Relaxed point defects in LuOF (P4/nmm)

Each is one defect in a periodic cell, named by the atoms that it adds and removes. Nearby atoms may have rearranged, and its site needn't be the most stable one. Unless it was free, the lattice is the bulk crystal's, which may come from another functional.

One interstitial Na atom (F20Lu20NaO20, charge -1), loosely relaxed in r2SCAN:
61
Lattice="3.7615 7.5231 -5.3522 3.7615 7.5231 5.3522 7.5231 -3.7615 -5.3522" pbc="T T T"
F 8.419 2.892 -8.005
F 10.373 4.634 -8.017
F 12.236 6.496 -8.027
Lu 10.324 6.555 -6.503
Lu 10.372 2.85 -6.414
Lu 6.561 6.552 -6.414
O 6.561 0.965 -5.35
O 4.68 6.558 -5.351
O 12.134 6.589 -5.391
O 10.37 8.441 -5.351
O 8.491 -0.937 -5.324
O 8.474 2.833 -5.337
O 6.579 4.684 -5.308
O 10.354 4.718 -5.309
O 8.458 6.57 -5.337
O 6.581 8.489 -5.325
O 12.243 10.338 -5.308
Lu 4.6 1.025 -4.177
Lu 8.377 1.001 -4.233
Lu 4.621 4.598 -4.176
Lu 8.467 4.702 -4.195
Lu 4.643 8.372 -4.233
Lu 8.556 8.403 -4.235
Lu 12.328 8.383 -4.173
F 4.752 -1.013 -2.651
F 6.615 0.867 -2.675
F 8.399 2.796 -2.665
F 10.272 4.653 -2.653
F 6.659 4.751 -2.654
F 4.774 6.611 -2.673
F 8.531 6.614 -2.665
F 6.669 8.474 -2.678
F 10.319 8.533 -2.675
F 8.459 10.432 -2.684
F 10.321 12.289 -2.666
F 2.831 0.69 -2.602
F 4.957 2.83 -2.607
F 2.815 4.947 -2.599
F 11.981 6.573 -2.6
Lu 2.823 2.821 -1.32
Lu 10.319 2.843 -1.151
Lu 6.613 6.561 -1.153
Lu 10.37 10.372 -1.152
Lu 6.615 2.797 -1.064
Lu 10.317 6.608 -1.063
Lu 6.581 10.345 -0.861
O 4.678 2.817 0.021
O 2.827 4.675 0.028
O 6.597 4.694 0.014
O 10.334 4.711 0.014
O 4.728 6.606 0.002
O 8.449 6.589 0.045
O 6.577 8.371 -0.044
O 8.557 10.338 -0.048
O 6.59 12.318 -0.04
Lu 4.766 4.789 1.118
Lu 8.466 4.702 1.156
Lu 4.787 8.565 1.178
Na 2.822 2.82 1.534
F 2.733 4.692 2.677
F 4.634 6.553 2.678

One interstitial Na atom (F48Lu48NaO48, charge +1), loosely relaxed in r2SCAN:
145
Lattice="0 -7.5231 -10.7045 7.5231 11.2846 0 7.5231 -11.2846 0" pbc="T T T"
O 6.562 -14.093 -10.695
O 4.699 -12.224 -10.661
O 8.45 -12.207 -10.695
O 10.344 -10.35 -10.668
O 2.821 -10.336 -10.655
O 6.584 -10.344 -10.671
O 0.922 -8.481 -10.695
O 4.718 -8.481 -10.695
O 8.47 -8.464 -10.67
O 12.217 -8.464 -10.67
O 6.604 -6.599 -10.692
O 10.343 -6.583 -10.673
O 14.083 -6.598 -10.692
O 8.458 -4.702 -10.666
O 12.228 -4.703 -10.666
O 6.602 -2.808 -10.694
O 10.344 -2.822 -10.665
O 4.715 -0.922 -10.695
O 8.466 -0.939 -10.661
O 6.58 0.941 -10.671
O 8.477 -15.987 -10.613
O 10.344 -14.122 -10.618
O 2.82 -6.568 -10.613
O 4.687 -4.703 -10.612
Lu 8.375 -14.014 -9.557
Lu 0.849 -6.672 -9.554
Lu 4.79 -6.675 -9.553
Lu 4.791 -2.73 -9.556
Lu 4.702 -10.358 -9.539
Lu 8.466 -10.33 -9.542
Lu 12.221 -10.33 -9.541
Lu 8.48 -6.581 -9.54
Lu 12.206 -6.581 -9.54
Lu 8.479 -2.823 -9.539
Lu 12.209 -2.824 -9.539
Lu 8.463 0.927 -9.539
Na 2.822 -4.701 -9.124
F 6.589 -14.11 -8.007
F 4.704 -12.229 -7.991
F 8.46 -12.225 -8.008
F 6.583 -10.346 -7.996
F 10.343 -10.348 -7.986
F 4.707 -8.467 -8.004
F 8.462 -8.461 -7.992
F 12.222 -8.464 -7.992
F 6.578 -6.582 -8.007
F 10.343 -6.583 -7.995
F 14.104 -6.587 -8.007
F 8.458 -4.703 -7.992
F 12.229 -4.702 -7.992
F 6.581 -2.819 -8.007
F 10.344 -2.821 -7.995
F 4.701 -0.944 -8.007
F 8.463 -0.941 -7.992
F 6.581 0.94 -7.996
F 10.344 0.944 -7.984
F 8.462 2.825 -8.004
F 2.834 -6.561 -7.948
F 0.971 -4.718 -7.944
F 4.671 -4.693 -7.942
F 2.809 -2.848 -7.948
Lu 6.573 -12.221 -6.442
Lu 2.821 -8.46 -6.431
Lu 6.587 -8.468 -6.44
Lu 10.343 -8.467 -6.437
Lu 6.575 -4.701 -6.434
Lu 10.344 -4.703 -6.448
Lu 14.112 -4.702 -6.434
Lu 2.82 -0.943 -6.435
Lu 6.591 -0.936 -6.441
Lu 10.344 -0.935 -6.444
Lu 6.577 2.817 -6.44
Lu 2.821 -4.705 -6.288
O 8.458 -12.227 -5.324
O 6.578 -10.346 -5.318
O 10.343 -10.35 -5.306
O 4.705 -8.465 -5.316
O 8.463 -8.465 -5.307
O 2.821 -6.599 -5.254
O 6.581 -6.585 -5.323
O 10.344 -6.581 -5.312
O 0.926 -4.703 -5.254
O 4.715 -4.703 -5.253
O 8.46 -4.7 -5.322
O 12.227 -4.7 -5.323
O 2.821 -2.807 -5.258
O 6.584 -2.818 -5.32
O 10.344 -2.821 -5.322
O 14.103 -2.818 -5.32
O 4.706 -0.942 -5.325
O 8.467 -0.938 -5.315
O 12.22 -0.938 -5.315
O 6.587 0.939 -5.318
O 10.344 0.945 -5.312
O 4.701 2.819 -5.307
O 8.46 2.82 -5.316
O 6.584 4.699 -5.322
Lu 8.454 -10.351 -4.192
Lu 4.72 -6.603 -4.156
Lu 8.458 -6.574 -4.195
Lu 12.23 -6.574 -4.195
Lu 0.924 -2.803 -4.162
Lu 4.718 -2.802 -4.162
Lu 8.469 -2.822 -4.193
Lu 12.219 -2.822 -4.193
Lu 4.71 0.933 -4.192
Lu 8.465 0.941 -4.185
Lu 12.223 0.94 -4.185
Lu 8.445 4.681 -4.156
F 6.584 -10.343 -2.645
F 4.709 -8.467 -2.63
F 8.469 -8.466 -2.621
F 6.588 -6.59 -2.644
F 10.344 -6.59 -2.624
F 4.701 -4.699 -2.614
F 8.465 -4.706 -2.648
F 12.222 -4.707 -2.648
F 2.821 -2.81 -2.61
F 6.587 -2.819 -2.644
F 10.343 -2.829 -2.64
F 14.101 -2.819 -2.644
F 0.938 -0.935 -2.644
F 4.703 -0.935 -2.644
F 8.467 -0.944 -2.642
F 12.22 -0.944 -2.642
F 2.821 0.943 -2.621
F 6.581 0.942 -2.645
F 10.344 0.942 -2.638
F 4.694 2.819 -2.62
F 8.455 2.818 -2.629
F 6.575 4.695 -2.643
F 10.344 4.699 -2.612
F 8.462 6.587 -2.615
Lu 2.82 2.82 -1.164
Lu 6.587 -8.466 -1.087
Lu 2.82 -4.695 -1.085
Lu 6.56 -4.682 -1.116
Lu 10.344 -4.705 -1.092
Lu 6.609 -0.96 -1.119
Lu 14.078 -0.96 -1.119
Lu 2.82 -0.939 -1.084
Lu 10.343 -0.945 -1.097
Lu 6.576 2.818 -1.086
Lu 10.343 2.823 -1.09
Lu 6.604 6.603 -1.116
